Relaxed surfaces of BaGa2O4 (P21)

Miller indices refer to the conventional cell with roughly a = 5.4 Å, b = 9.2 Å, c = 8.8 Å, beta = 92.3°. A slab's termination, or an adsorbate's site, needn't be the most stable one. Unless it was free, the lattice is the bulk crystal's, which may come from another functional.

A (10-1) slab (8 Ba, 16 Ga and 32 O atoms), relaxed in r2SCAN with the first 28 atoms held:
56
Lattice="9.2574 0 0 0 10.1944 0 0 0 26.2336" pbc="T T F"
Ga 1.605 1.595 10.904
Ga 3.12 6.842 10.876
O 2.085 3.337 11.296
O 4.536 5.767 11.348
O 1.578 6.181 11.632
O 3.643 8.486 11.552
Ba 4.704 3.115 11.918
O 7.412 6.421 11.964
Ba 0.039 8.284 12.307
O 1.642 0.471 12.364
O 7.664 0.4 12.476
Ga 1.641 4.594 12.584
Ga 3.18 9.737 12.827
O 4.591 0.687 13.046
O 9.22 4.183 13.187
Ga 7.809 5.328 13.407
Ga 6.27 0.276 13.65
O 3.035 4.47 13.758
O 6.27 4.399 13.869
Ba 4.668 6.781 13.926
Ba 0.075 1.755 14.316
O 2.783 8.643 14.269
O 6.207 8.883 14.602
O 8.272 6.578 14.681
O 6.714 1.533 14.938
O 9.164 9.298 14.886
Ga 6.233 3.275 15.329
Ga 7.749 8.222 15.358
O 9.204 8.563 7.829
Ga 7.759 8.678 8.936
Ga 1.246 9.065 9.064
Ba 4.474 9.346 9.216
O 2.445 7.634 9.281
O 6.794 0.1 9.359
O 6.504 7.396 9.352
O 2.218 0.468 9.49
Ba 9.008 4.483 9.916
O 6.632 4.254 10.22
O 9.029 9.34 10.238
O 9.1 2.045 10.47
Ga 6.235 5.987 10.583
Ga 7.957 0.677 10.657
Ga 3.328 4.193 15.576
Ga 1.607 9.077 15.651
O 4.472 2.825 15.764
O 2.003 0.616 16.014
O 4.4 5.725 15.996
Ba 4.379 0.387 16.317
O 6.846 4.402 16.744
O 2.165 4.77 16.874
O 1.875 7.668 16.881
Ba 9.103 5.719 17.018
O 7.073 7.43 16.952
Ga 5.875 5.999 17.17
Ga 3.13 6.386 17.298
O 4.575 6.501 18.404

A (10-1) slab (8 Ba, 16 Ga and 32 O atoms), relaxed in r2SCAN with the first 40 atoms held:
56
Lattice="9.2574 0 0 0 10.1944 0 0 0 26.2336" pbc="T T F"
O 9.204 8.563 6.579
Ga 7.759 8.678 7.686
Ga 1.246 9.065 7.814
O 2.445 7.634 8.031
Ba 4.474 9.346 7.966
O 6.794 0.1 8.109
O 6.504 7.396 8.102
O 2.218 0.468 8.24
Ba 9.008 4.483 8.666
O 6.632 4.254 8.97
O 9.029 9.34 8.988
O 9.1 2.045 9.22
Ga 6.235 5.987 9.333
Ga 7.957 0.677 9.407
Ga 3.12 6.842 9.626
Ga 1.605 1.595 9.654
O 2.085 3.337 10.046
O 4.536 5.767 10.098
O 3.643 8.486 10.302
O 1.578 6.181 10.382
Ba 4.704 3.115 10.668
O 7.412 6.421 10.714
O 1.642 0.471 11.114
Ba 0.039 8.284 11.057
O 7.664 0.4 11.226
Ga 1.641 4.594 11.334
Ga 3.18 9.737 11.577
O 4.591 0.687 11.796
O 9.22 4.183 11.937
Ga 7.809 5.328 12.157
Ga 6.27 0.276 12.4
O 3.035 4.47 12.508
O 6.27 4.399 12.619
Ba 4.668 6.781 12.676
O 2.783 8.643 13.019
Ba 0.075 1.755 13.066
O 8.272 6.578 13.431
O 6.207 8.883 13.352
O 9.164 9.298 13.636
O 6.714 1.533 13.688
Ga 6.141 3.319 14.138
Ga 7.703 8.186 14.134
Ga 3.274 4.205 14.331
Ga 1.592 9.079 14.397
O 4.408 2.829 14.545
O 2.008 0.613 14.764
O 4.354 5.735 14.756
Ba 4.377 0.368 15.055
O 6.778 4.416 15.546
O 2.113 4.776 15.627
O 1.825 7.671 15.636
O 7.023 7.42 15.723
Ba 9.057 5.712 15.79
Ga 5.812 6.007 15.956
Ga 3.076 6.396 16.052
O 4.508 6.512 17.175

A (10-1) slab with F added as an adsorbate (8 Ba, 1 F, 16 Ga and 32 O atoms, net moment 1 μB), relaxed in r2SCAN with the first 40 atoms held:
57
Lattice="9.2574 0 0 0 10.1944 0 0 0 26.2336" pbc="T T F"
O 9.204 8.563 6.579
Ga 7.759 8.678 7.686
Ga 1.246 9.065 7.814
O 2.445 7.634 8.031
Ba 4.474 9.346 7.966
O 6.794 0.1 8.109
O 6.504 7.396 8.102
O 2.218 0.468 8.24
Ba 9.008 4.483 8.666
O 6.632 4.254 8.97
O 9.029 9.34 8.988
O 9.1 2.045 9.22
Ga 6.235 5.987 9.333
Ga 7.957 0.677 9.407
Ga 3.12 6.842 9.626
Ga 1.605 1.595 9.654
O 2.085 3.337 10.046
O 4.536 5.767 10.098
O 3.643 8.486 10.302
O 1.578 6.181 10.382
Ba 4.704 3.115 10.668
O 7.412 6.421 10.714
O 1.642 0.471 11.114
Ba 0.039 8.284 11.057
O 7.664 0.4 11.226
Ga 1.641 4.594 11.334
Ga 3.18 9.737 11.577
O 4.591 0.687 11.796
O 9.22 4.183 11.937
Ga 7.809 5.328 12.157
Ga 6.27 0.276 12.4
O 3.035 4.47 12.508
O 6.27 4.399 12.619
Ba 4.668 6.781 12.676
O 2.783 8.643 13.019
Ba 0.075 1.755 13.066
O 8.272 6.578 13.431
O 6.207 8.883 13.352
O 9.164 9.298 13.636
O 6.714 1.533 13.688
Ga 6.22 3.246 14.038
Ga 7.748 8.229 14.097
Ga 3.395 4.358 14.401
Ga 1.579 9.17 14.362
O 2.078 0.679 14.713
O 4.542 3.001 14.724
O 7.806 3.783 14.86
O 4.546 5.913 14.974
Ba 4.42 0.375 15.162
O 2.187 5.035 15.6
O 1.529 7.768 15.562
O 7.197 7.779 15.794
Ga 2.983 6.739 15.87
Ba 8.975 5.814 16.012
Ga 5.695 6.865 16.241
O 4.213 7.764 16.782
F 6.502 5.576 17.238

A (10-1) slab with F added as an adsorbate (8 Ba, 1 F, 16 Ga and 32 O atoms, net moment 1 μB), relaxed in r2SCAN with the first 40 atoms held:
57
Lattice="9.2574 0 0 0 10.1944 0 0 0 26.2336" pbc="T T F"
O 9.204 8.563 6.579
Ga 7.759 8.678 7.686
Ga 1.246 9.065 7.814
O 2.445 7.634 8.031
Ba 4.474 9.346 7.966
O 6.794 0.1 8.109
O 6.504 7.396 8.102
O 2.218 0.468 8.24
Ba 9.008 4.483 8.666
O 6.632 4.254 8.97
O 9.029 9.34 8.988
O 9.1 2.045 9.22
Ga 6.235 5.987 9.333
Ga 7.957 0.677 9.407
Ga 3.12 6.842 9.626
Ga 1.605 1.595 9.654
O 2.085 3.337 10.046
O 4.536 5.767 10.098
O 3.643 8.486 10.302
O 1.578 6.181 10.382
Ba 4.704 3.115 10.668
O 7.412 6.421 10.714
O 1.642 0.471 11.114
Ba 0.039 8.284 11.057
O 7.664 0.4 11.226
Ga 1.641 4.594 11.334
Ga 3.18 9.737 11.577
O 4.591 0.687 11.796
O 9.22 4.183 11.937
Ga 7.809 5.328 12.157
Ga 6.27 0.276 12.4
O 3.035 4.47 12.508
O 6.27 4.399 12.619
Ba 4.668 6.781 12.676
O 2.783 8.643 13.019
Ba 0.075 1.755 13.066
O 8.272 6.578 13.431
O 6.207 8.883 13.352
O 9.164 9.298 13.636
O 6.714 1.533 13.688
Ga 7.691 8.159 14.149
Ga 6.305 3.427 14.242
Ga 3.328 4.212 14.352
Ga 1.526 8.841 14.379
O 4.507 2.858 14.577
F 8.308 3.365 14.635
O 2.267 0.34 14.704
O 4.211 5.87 14.775
Ba 4.828 0.418 15.178
O 2.098 4.686 15.658
O 1.588 7.559 15.655
O 6.479 4.613 15.767
Ba 8.902 5.514 15.817
O 6.942 7.552 15.75
Ga 5.647 6.214 16.041
Ga 2.911 6.354 16.083
O 4.303 6.764 17.185

A (10-1) slab (8 Ba, 16 Ga and 32 O atoms), relaxed in r2SCAN with the first 40 atoms held:
56
Lattice="9.2574 0 0 0 10.1944 0 0 0 26.2336" pbc="T T F"
O 9.204 8.563 6.579
Ga 7.759 8.678 7.686
Ga 1.246 9.065 7.814
O 2.445 7.634 8.031
Ba 4.474 9.346 7.966
O 6.794 0.1 8.109
O 6.504 7.396 8.102
O 2.218 0.468 8.24
Ba 9.008 4.483 8.666
O 6.632 4.254 8.97
O 9.029 9.34 8.988
O 9.1 2.045 9.22
Ga 6.235 5.987 9.333
Ga 7.957 0.677 9.407
Ga 3.12 6.842 9.626
Ga 1.605 1.595 9.654
O 2.085 3.337 10.046
O 4.536 5.767 10.098
O 3.643 8.486 10.302
O 1.578 6.181 10.382
Ba 4.704 3.115 10.668
O 7.412 6.421 10.714
O 1.642 0.471 11.114
Ba 0.039 8.284 11.057
O 7.664 0.4 11.226
Ga 1.641 4.594 11.334
Ga 3.18 9.737 11.577
O 4.591 0.687 11.796
O 9.22 4.183 11.937
Ga 7.809 5.328 12.157
Ga 6.27 0.276 12.4
O 3.035 4.47 12.508
O 6.27 4.399 12.619
Ba 4.668 6.781 12.676
O 2.783 8.643 13.019
Ba 0.075 1.755 13.066
O 8.272 6.578 13.431
O 6.207 8.883 13.352
O 9.164 9.298 13.636
O 6.714 1.533 13.688
Ga 6.4 3.304 14.12
Ga 7.769 8.218 14.074
Ga 3.42 4.34 14.363
Ga 1.595 9.19 14.358
O 2.068 0.715 14.671
O 4.627 3.091 14.736
O 4.571 6.04 15.018
Ba 4.416 0.591 15.075
O 7.813 3.706 15.111
O 2.269 5.013 15.609
O 1.554 7.787 15.56
Ba 9.011 5.578 15.792
O 7.244 7.717 15.845
Ga 2.951 6.733 15.926
Ga 5.591 7.197 16.049
O 4.168 7.724 16.966

A (10-1) slab (8 Ba, 16 Ga and 32 O atoms), relaxed in HSE06+D4 with the first 40 atoms held:
56
Lattice="9.2574 0 0 0 10.1944 0 0 0 26.2336" pbc="T T F"
O 9.204 8.563 6.579
Ga 7.759 8.678 7.686
Ga 1.246 9.065 7.814
O 2.445 7.634 8.031
Ba 4.474 9.346 7.966
O 6.794 0.1 8.109
O 6.504 7.396 8.102
O 2.218 0.468 8.24
Ba 9.008 4.483 8.666
O 6.632 4.254 8.97
O 9.029 9.34 8.988
O 9.1 2.045 9.22
Ga 6.235 5.987 9.333
Ga 7.957 0.677 9.407
Ga 3.12 6.842 9.626
Ga 1.605 1.595 9.654
O 2.085 3.337 10.046
O 4.536 5.767 10.098
O 3.643 8.486 10.302
O 1.578 6.181 10.382
Ba 4.704 3.115 10.668
O 7.412 6.421 10.714
O 1.642 0.471 11.114
Ba 0.039 8.284 11.057
O 7.664 0.4 11.226
Ga 1.641 4.594 11.334
Ga 3.18 9.737 11.577
O 4.591 0.687 11.796
O 9.22 4.183 11.937
Ga 7.809 5.328 12.157
Ga 6.27 0.276 12.4
O 3.035 4.47 12.508
O 6.27 4.399 12.619
Ba 4.668 6.781 12.676
O 2.783 8.643 13.019
Ba 0.075 1.755 13.066
O 8.272 6.578 13.431
O 6.207 8.883 13.352
O 9.164 9.298 13.636
O 6.714 1.533 13.688
Ga 6.142 3.318 14.13
Ga 7.702 8.187 14.126
Ga 3.281 4.213 14.32
Ga 1.59 9.077 14.385
O 4.41 2.838 14.536
O 2.006 0.613 14.745
O 4.356 5.744 14.738
Ba 4.357 0.403 15.037
O 6.777 4.419 15.53
O 2.113 4.786 15.601
O 1.819 7.667 15.615
Ba 9.055 5.705 15.743
O 7.038 7.406 15.71
Ga 5.813 6.008 15.942
Ga 3.071 6.4 16.029
O 4.502 6.51 17.146

A (10-1) slab with F added as an adsorbate (8 Ba, 1 F, 16 Ga and 32 O atoms, net moment 1 μB), relaxed in HSE06+D4 with the first 40 atoms held:
57
Lattice="9.2574 0 0 0 10.1944 0 0 0 26.2336" pbc="T T F"
O 9.204 8.563 6.579
Ga 7.759 8.678 7.686
Ga 1.246 9.065 7.814
O 2.445 7.634 8.031
Ba 4.474 9.346 7.966
O 6.794 0.1 8.109
O 6.504 7.396 8.102
O 2.218 0.468 8.24
Ba 9.008 4.483 8.666
O 6.632 4.254 8.97
O 9.029 9.34 8.988
O 9.1 2.045 9.22
Ga 6.235 5.987 9.333
Ga 7.957 0.677 9.407
Ga 3.12 6.842 9.626
Ga 1.605 1.595 9.654
O 2.085 3.337 10.046
O 4.536 5.767 10.098
O 3.643 8.486 10.302
O 1.578 6.181 10.382
Ba 4.704 3.115 10.668
O 7.412 6.421 10.714
O 1.642 0.471 11.114
Ba 0.039 8.284 11.057
O 7.664 0.4 11.226
Ga 1.641 4.594 11.334
Ga 3.18 9.737 11.577
O 4.591 0.687 11.796
O 9.22 4.183 11.937
Ga 7.809 5.328 12.157
Ga 6.27 0.276 12.4
O 3.035 4.47 12.508
O 6.27 4.399 12.619
Ba 4.668 6.781 12.676
O 2.783 8.643 13.019
Ba 0.075 1.755 13.066
O 8.272 6.578 13.431
O 6.207 8.883 13.352
O 9.164 9.298 13.636
O 6.714 1.533 13.688
Ga 6.21 3.239 14.019
Ga 7.745 8.23 14.084
Ga 1.579 9.17 14.349
Ga 3.395 4.371 14.388
O 2.07 0.684 14.688
O 4.539 3.014 14.712
O 7.805 3.753 14.879
O 4.54 5.926 14.946
Ba 4.386 0.425 15.136
O 1.549 7.773 15.549
O 2.192 5.041 15.587
O 7.196 7.762 15.776
Ga 2.989 6.736 15.87
Ba 8.996 5.838 15.953
Ga 5.702 6.849 16.232
O 4.222 7.713 16.809
F 6.524 5.535 17.183
